Relaxed structures: P6/mmm TiB2(0001) on Pnma Sb2S3(100)

11 cells of TiB2(0001) on 2 of Sb2S3(100), with [5-4-10] along [010]; the film is strained by +3.8% and −4.9% in the plane and +0.5% along its normal. The learned potential PET-MAD placed the film on the substrate, for up to three pairs of terminations. DFT then relaxed up to 6 Å on each side of the interface, with the rest of the substrate held and the rest of the film rigid, and the same atoms of each slab alone.

The strained slab of P6/mmm TiB2(0001) alone (88 B and 44 Ti atoms), relaxed in r2SCAN+rVV10:
132
Lattice="7.6777 0 0 0 11.2201 0 0 0 25.6" pbc="T T F"
Ti 1.091 0.567 7.233
Ti 5.977 1.587 7.233
Ti 3.185 2.607 7.233
Ti 0.393 3.627 7.233
Ti 5.279 4.647 7.233
Ti 2.487 5.667 7.233
Ti 7.373 6.687 7.233
Ti 4.581 7.707 7.233
Ti 1.789 8.727 7.233
Ti 6.675 9.747 7.233
Ti 3.883 10.767 7.233
B 7.15 0.23 8.779
B 2.709 0.905 8.779
B 4.358 1.25 8.779
B 7.595 1.925 8.779
B 1.566 2.269 8.779
B 4.803 2.945 8.779
B 6.452 3.29 8.779
B 2.011 3.965 8.779
B 3.66 4.309 8.779
B 6.897 4.985 8.779
B 0.868 5.33 8.779
B 4.105 6.005 8.779
B 5.754 6.35 8.779
B 1.313 7.025 8.779
B 2.962 7.37 8.779
B 6.199 8.045 8.779
B 0.171 8.39 8.779
B 3.408 9.065 8.779
B 5.056 9.41 8.779
B 0.616 10.085 8.779
B 2.264 10.43 8.779
B 5.501 11.105 8.779
Ti 1.091 0.567 10.4
Ti 5.977 1.587 10.4
Ti 3.185 2.607 10.4
Ti 0.393 3.627 10.4
Ti 5.279 4.647 10.4
Ti 2.487 5.667 10.4
Ti 7.373 6.687 10.4
Ti 4.581 7.707 10.4
Ti 1.789 8.727 10.4
Ti 6.675 9.747 10.4
Ti 3.883 10.767 10.4
B 7.149 0.228 12.017
B 2.711 0.906 12.018
B 4.357 1.248 12.017
B 7.596 1.927 12.018
B 1.566 2.268 12.017
B 4.804 2.946 12.018
B 6.451 3.288 12.017
B 2.013 3.966 12.018
B 3.659 4.308 12.017
B 6.898 4.987 12.018
B 0.868 5.328 12.017
B 4.106 6.006 12.018
B 5.753 6.348 12.017
B 1.315 7.027 12.018
B 2.962 7.368 12.017
B 6.2 8.046 12.018
B 0.17 8.388 12.017
B 3.408 9.066 12.018
B 5.055 9.408 12.017
B 0.617 10.086 12.018
B 2.264 10.428 12.017
B 5.502 11.107 12.018
Ti 1.091 0.567 13.636
Ti 5.977 1.587 13.636
Ti 3.185 2.607 13.636
Ti 0.393 3.627 13.636
Ti 5.279 4.647 13.636
Ti 2.487 5.667 13.636
Ti 7.373 6.687 13.636
Ti 4.581 7.707 13.636
Ti 1.789 8.727 13.636
Ti 6.675 9.747 13.636
Ti 3.883 10.767 13.636
B 7.148 0.227 15.244
B 2.71 0.905 15.244
B 4.356 1.247 15.244
B 7.596 1.925 15.244
B 1.565 2.267 15.244
B 4.804 2.945 15.244
B 6.45 3.287 15.244
B 2.012 3.965 15.244
B 3.658 4.307 15.244
B 6.898 4.985 15.244
B 0.867 5.327 15.244
B 4.106 6.005 15.244
B 5.752 6.347 15.244
B 1.314 7.026 15.244
B 2.961 7.367 15.244
B 6.2 8.046 15.244
B 0.169 8.387 15.244
B 3.408 9.066 15.244
B 5.054 9.407 15.244
B 0.616 10.085 15.244
B 2.263 10.428 15.244
B 5.502 11.105 15.244
Ti 1.09 0.564 16.883
Ti 5.976 1.584 16.883
Ti 3.184 2.604 16.883
Ti 0.392 3.624 16.883
Ti 5.277 4.644 16.883
Ti 2.486 5.664 16.883
Ti 7.371 6.684 16.883
Ti 4.58 7.704 16.883
Ti 1.788 8.724 16.883
Ti 6.674 9.744 16.883
Ti 3.882 10.764 16.883
B 7.141 0.224 18.4
B 2.713 0.904 18.401
B 4.349 1.244 18.4
B 7.599 1.924 18.401
B 1.557 2.264 18.4
B 4.807 2.944 18.401
B 6.443 3.284 18.4
B 2.015 3.964 18.401
B 3.651 4.304 18.4
B 6.901 4.984 18.401
B 0.859 5.324 18.4
B 4.109 6.004 18.401
B 5.745 6.344 18.4
B 1.317 7.024 18.401
B 2.953 7.364 18.4
B 6.203 8.044 18.401
B 0.161 8.384 18.4
B 3.411 9.064 18.401
B 5.047 9.404 18.4
B 0.619 10.084 18.401
B 2.255 10.424 18.4
B 5.505 11.104 18.401
